Relaxed point defects in MoTeF12 (P21/m)

Each is one defect in a periodic cell, named by the atoms that it adds and removes. Nearby atoms may have rearranged, and its site needn't be the most stable one. Unless it was free, the lattice is the bulk crystal's, which may come from another functional.

I in place of one Te atom (F48IMo4Te3, charge -1), loosely relaxed in r2SCAN+rVV10:
56
Lattice="0.0088 8.4207 -4.8817 -0.0088 8.4207 4.8817 9.2261 0 4.8972" pbc="T T T"
F 0.153 9.222 -3.707
F 2.405 7.608 -2.774
F 4.512 7.611 -1.214
F 0.108 2.107 -1.057
F 0.116 10.527 -1.08
F 2.375 6.318 -0.533
F 2.24 3.402 -0.35
F 2.219 9.223 -0.317
F 2.216 11.833 -0.316
Mo 1.197 2.105 0.415
F 7.03 7.592 0.368
Mo 1.161 10.527 0.423
F 6.893 10.528 0.545
F 0.144 3.409 1.175
F 4.675 3.485 1.209
F 0.127 9.226 1.192
F 4.745 9.226 1.245
F 0.125 11.824 1.195
F 4.744 11.83 1.246
F 4.553 6.324 1.392
F 4.554 14.729 1.394
F 2.238 2.106 1.921
F 2.246 10.527 1.913
I 5.824 2.101 2.029
Te 5.793 10.528 2.011
F 2.397 5.023 2.107
F 2.416 7.603 2.104
F 2.418 13.449 2.105
F 6.839 9.222 2.766
F 6.839 11.835 2.766
F 6.922 3.528 2.87
Te 3.466 6.304 2.871
Te 3.466 14.749 2.873
F 7.003 6.334 2.981
F 7.004 14.713 2.984
F 4.691 10.528 3.477
F 4.639 2.117 3.603
F 4.504 7.606 3.644
F 4.504 13.449 3.649
F 4.505 5.024 3.668
F 9.133 5.04 3.722
F 9.116 7.629 3.714
F 9.12 13.422 3.718
F 2.368 6.316 4.348
Mo 8.064 6.326 4.478
F 2.23 9.23 4.53
Mo 8.065 14.724 4.48
F 7.019 5.036 5.244
F 7.015 7.615 5.233
F 7.018 13.434 5.236
F 6.966 10.533 5.267
F 9.156 6.33 5.958
F 9.159 14.718 5.959
F 4.647 9.15 6.085
F 6.904 9.088 7.767
F 9.122 7.591 8.604

I in place of one Te atom (F96IMo8Te7, charge +1), relaxed in r2SCAN+rVV10:
112
Lattice="-9.2349 -8.4207 -0.0155 9.2349 -8.4207 0.0155 -0.0177 -8.4207 9.7634" pbc="T T T"
F -2.235 -11.808 0.334
F -2.226 -9.214 0.34
F -2.226 -3.417 0.339
Mo 1.158 -14.738 0.417
F 6.997 -9.244 0.35
Mo 1.194 -6.315 0.419
F -2.368 -14.737 0.513
F -2.35 -6.31 0.546
F -0.096 -10.52 1.053
F -0.096 -2.109 1.053
F 0.135 -16.038 1.198
F 4.774 -13.482 1.204
F -4.505 -13.441 1.219
F 0.134 -13.438 1.197
F -4.437 -7.6 1.185
F 0.111 -7.599 1.188
F 4.731 -7.611 1.237
F 0.113 -5.031 1.188
F -4.695 -10.518 1.383
F 4.541 -10.541 1.397
F 2.276 -14.737 1.897
F 2.241 -6.315 1.922
Te -3.457 -14.735 1.996
I -3.446 -6.323 1.969
F -6.841 -11.829 2.083
F 2.414 -11.833 2.098
F -6.818 -9.223 2.083
F 2.395 -9.227 2.096
F -2.427 -7.582 2.743
F -2.449 -5.047 2.746
F -2.409 -16.033 2.762
F -2.409 -13.437 2.761
Te -5.794 -10.539 2.856
Te 3.441 -10.519 2.87
F -2.251 -10.515 2.962
F 6.983 -10.538 2.977
F 4.689 -14.755 3.406
F -4.549 -14.735 3.474
F -4.739 -11.818 3.639
F 4.492 -11.838 3.625
F -4.742 -9.22 3.61
F -0.133 -17.647 3.687
F -0.132 -11.825 3.687
F -0.148 -9.223 3.688
F 4.495 -9.238 3.652
F -0.149 -3.407 3.688
F 0.081 -14.738 3.831
F 0.064 -6.316 3.829
F -6.882 -10.521 4.334
F 2.353 -10.535 4.348
Mo -1.18 -18.934 4.461
F 2.226 -16.023 4.543
F 2.225 -13.454 4.543
F -7.026 -13.442 4.529
Mo -1.179 -10.538 4.461
F 2.21 -7.61 4.544
F -2.242 -17.65 5.212
F -2.24 -11.823 5.212
F 6.996 -11.824 5.212
F -2.239 -9.229 5.197
Mo 1.16 -14.738 5.312
Mo 1.165 -6.317 5.309
F -2.363 -14.736 5.399
F 6.84 -14.738 5.395
F -0.101 -18.95 5.938
F -0.1 -10.522 5.938
F 0.112 -21.861 6.067
F -4.513 -16.032 6.11
F 0.12 -16.041 6.072
F 4.725 -16.024 6.098
F 4.725 -13.451 6.094
F -4.514 -13.44 6.108
F 0.121 -13.434 6.072
F 0.112 -7.614 6.066
F -4.704 -10.528 6.262
F 4.53 -10.53 6.277
F -7.003 -14.737 6.786
F 2.235 -14.737 6.802
Te -3.463 -14.735 6.868
Te 5.765 -14.736 6.9
F 2.391 -20.248 6.985
F 2.389 -17.648 6.982
F 2.389 -11.829 6.982
F 2.392 -9.23 6.983
F -2.422 -16.024 7.662
F 6.815 -16.035 7.653
F -2.421 -13.445 7.661
F 6.815 -13.436 7.652
Te 3.435 -10.532 7.75
F -2.265 -18.936 7.847
Te 3.434 -18.946 7.751
F -2.266 -10.536 7.847
F -4.537 -14.735 8.372
F 4.666 -14.735 8.368
F -4.756 -17.654 8.518
F 4.48 -17.654 8.531
F -4.756 -11.823 8.521
F 4.482 -11.822 8.532
F -0.15 -20.248 8.576
F -0.15 -17.643 8.577
F -0.15 -11.826 8.577
F -0.153 -9.222 8.576
F 0.07 -23.158 8.702
F 0.068 -14.736 8.716
F 2.342 -18.95 9.231
F 2.343 -10.526 9.23
Mo -1.192 -18.949 9.335
Mo -1.193 -10.522 9.335
F 2.214 -21.869 9.436
F -7.02 -16.026 9.42
F 2.208 -16.039 9.43
F 2.207 -13.433 9.43

I in place of one Te atom (F96IMo8Te7, atomic moments summing to 0.9 μB), relaxed in r2SCAN+rVV10:
112
Lattice="-9.2349 -8.4207 -0.0155 9.2349 -8.4207 0.0155 -0.0177 -8.4207 9.7634" pbc="T T T"
F -2.226 -11.817 0.33
F -2.225 -9.228 0.334
F 7.007 -9.236 0.346
F -2.225 -3.404 0.334
Mo 1.174 -14.738 0.419
Mo 1.183 -6.316 0.424
F -2.358 -14.736 0.525
F -2.3 -6.31 0.477
F -0.089 -10.525 1.054
F -0.09 -2.107 1.054
F 0.129 -16.037 1.185
F -4.497 -13.442 1.221
F 0.129 -13.439 1.185
F 4.708 -13.414 1.182
F -4.506 -7.664 1.165
F 0.137 -7.615 1.189
F 4.739 -7.61 1.238
F 0.137 -5.017 1.189
F -4.693 -10.535 1.382
F 4.542 -10.525 1.397
F 2.248 -14.737 1.91
F 2.251 -6.316 1.919
Te -3.453 -14.735 2.002
I -3.45 -6.321 1.987
F -6.834 -11.828 2.088
F 2.399 -11.824 2.1
F -6.834 -9.234 2.085
F 2.402 -9.229 2.103
F -2.407 -16.034 2.772
F -2.407 -13.438 2.772
F -2.37 -7.652 2.794
F -2.389 -4.976 2.798
Te -5.788 -10.531 2.856
Te 3.447 -10.529 2.871
F -2.248 -10.533 2.962
F 6.986 -10.52 2.979
F 4.636 -14.752 3.509
F -4.548 -14.736 3.476
F -4.743 -11.822 3.639
F 4.49 -11.825 3.648
F -4.745 -9.232 3.632
F -0.133 -17.643 3.693
F -0.133 -11.831 3.693
F -0.13 -9.234 3.695
F 4.491 -9.235 3.652
F -0.132 -3.399 3.695
F 0.082 -14.738 3.825
F 0.082 -6.316 3.825
F -6.882 -10.527 4.334
F 2.353 -10.529 4.349
Mo -1.18 -18.942 4.458
F 2.215 -16.034 4.547
F -7.017 -13.443 4.531
F 2.216 -13.443 4.547
Mo -1.179 -10.532 4.457
F 2.219 -7.61 4.546
F -2.235 -17.648 5.214
F -2.233 -11.826 5.213
F 7.002 -11.814 5.232
F -2.233 -9.239 5.215
Mo 1.165 -14.738 5.304
Mo 1.166 -6.317 5.304
F -2.367 -14.736 5.403
F 6.862 -14.738 5.417
F -0.097 -18.942 5.937
F -0.097 -10.532 5.937
F 0.119 -21.859 6.068
F -4.506 -16.03 6.104
F 0.117 -16.036 6.069
F 4.727 -16.033 6.121
F -4.507 -13.442 6.102
F 0.118 -13.44 6.069
F 4.726 -13.443 6.118
F 0.119 -7.616 6.068
F -4.703 -10.526 6.262
F 4.532 -10.531 6.276
F -7 -14.737 6.783
F 2.236 -14.738 6.797
Te -3.461 -14.735 6.881
Te 5.771 -14.736 6.898
F 2.392 -20.244 6.982
F 2.392 -17.648 6.983
F 2.392 -11.829 6.983
F 2.392 -9.233 6.981
F -2.415 -16.034 7.648
F -2.414 -13.436 7.647
F 6.818 -16.034 7.666
F 6.818 -13.439 7.665
F -2.26 -18.943 7.844
Te 3.438 -18.947 7.752
F -2.26 -10.531 7.844
Te 3.438 -10.531 7.751
F -4.552 -14.735 8.358
F 4.678 -14.736 8.373
F -4.752 -17.656 8.512
F 4.482 -17.653 8.532
F -4.751 -11.82 8.514
F 4.483 -11.824 8.532
F -0.146 -20.242 8.574
F -0.144 -17.644 8.575
F -0.144 -11.828 8.575
F -0.145 -9.231 8.574
F 0.071 -23.159 8.705
F 0.085 -14.736 8.706
F 2.344 -18.947 9.229
F 2.344 -10.529 9.229
Mo -1.191 -18.943 9.339
Mo -1.192 -10.53 9.339
F 2.204 -21.863 9.421
F -7.028 -16.032 9.407
F 2.218 -16.031 9.431
F 2.217 -13.442 9.431

I in place of one Te atom (F48IMo4Te3, charge +1), relaxed in HSE06:
56
Lattice="0.0088 8.4207 -4.8817 -0.0088 8.4207 4.8817 9.2261 0 4.8972" pbc="T T T"
F 0.157 9.24 -3.687
F 2.418 7.611 -2.773
F 4.484 7.613 -1.247
F 0.089 2.105 -1.037
F 0.096 10.525 -1.02
F 2.358 6.317 -0.53
F 2.222 3.38 -0.32
F 2.23 9.246 -0.33
F 2.231 11.802 -0.331
F 7.008 7.592 0.335
Mo 1.168 2.105 0.427
Mo 1.194 10.525 0.428
F 6.864 10.525 0.522
F 4.79 3.348 1.21
F 0.148 3.39 1.195
F 0.138 9.247 1.188
F 4.751 9.241 1.228
F 0.139 11.804 1.187
F 4.749 11.808 1.225
F 4.535 6.308 1.421
F 4.533 14.742 1.419
F 2.269 2.105 1.891
F 2.243 10.525 1.909
I 5.797 2.096 1.987
Te 5.788 10.526 2.009
F 2.411 5.018 2.107
F 2.397 7.612 2.112
F 2.394 13.437 2.11
F 6.785 3.363 2.76
F 6.829 9.243 2.786
F 6.827 11.811 2.785
Te 3.432 6.322 2.881
Te 3.43 14.726 2.879
F 6.983 6.311 3.005
F 6.983 14.742 3.005
F 4.701 2.086 3.396
F 4.709 10.526 3.492
F 4.477 5.013 3.635
F 9.067 5.023 3.714
F 4.477 7.603 3.666
F 9.078 7.607 3.714
F 4.477 13.446 3.662
F 9.078 13.446 3.714
F 2.35 6.309 4.352
Mo 8.055 6.322 4.479
Mo 8.055 14.73 4.479
F 2.214 9.25 4.562
F 7 5.039 5.216
F 7.004 7.611 5.235
F 7.005 13.44 5.234
F 6.88 10.531 5.457
F 9.121 6.316 5.941
F 9.121 14.738 5.941
F 4.806 9.248 6.088
F 6.801 9.268 7.638
F 9.057 7.609 8.596

I in place of one Te atom (F48IMo4Te3, charge -1), relaxed in HSE06:
56
Lattice="0.0088 8.4207 -4.8817 -0.0088 8.4207 4.8817 9.2261 0 4.8972" pbc="T T T"
F 0.171 9.235 -3.713
F 2.403 7.6 -2.767
F 4.498 7.605 -1.212
F 0.131 10.526 -1.063
F 0.123 2.106 -1.04
F 2.373 6.317 -0.539
F 2.235 3.388 -0.344
F 2.215 9.239 -0.312
F 2.211 11.817 -0.312
Mo 1.206 2.105 0.415
F 7.036 7.581 0.363
Mo 1.166 10.526 0.424
F 6.896 10.529 0.552
F 0.163 3.395 1.168
F 4.683 3.475 1.219
F 0.149 9.237 1.188
F 4.761 9.232 1.246
F 0.147 11.812 1.191
F 4.76 11.825 1.246
F 4.545 6.321 1.405
F 4.545 14.73 1.407
F 2.233 2.106 1.904
F 2.245 10.526 1.895
I 5.827 2.1 2.023
Te 5.799 10.529 2.012
F 2.396 5.031 2.113
F 2.416 7.596 2.109
F 2.417 13.455 2.111
F 6.842 9.229 2.761
F 6.842 11.828 2.762
F 6.917 3.518 2.863
Te 3.461 6.304 2.873
Te 3.461 14.75 2.875
F 7.004 6.336 2.996
F 7.005 14.712 2.999
F 4.7 10.529 3.466
F 4.647 2.116 3.583
F 4.491 7.601 3.644
F 4.49 13.454 3.649
F 4.491 5.03 3.67
F 9.116 5.054 3.725
F 9.097 7.616 3.72
F 9.101 13.436 3.723
F 2.366 6.316 4.343
Mo 8.056 6.324 4.475
F 2.225 9.243 4.536
Mo 8.057 14.727 4.477
F 7.026 5.048 5.24
F 7.021 7.6 5.226
F 7.025 13.451 5.229
F 6.966 10.532 5.278
F 9.141 6.332 5.938
F 9.145 14.719 5.939
F 4.655 9.159 6.094
F 6.903 9.1 7.758
F 9.106 7.579 8.608
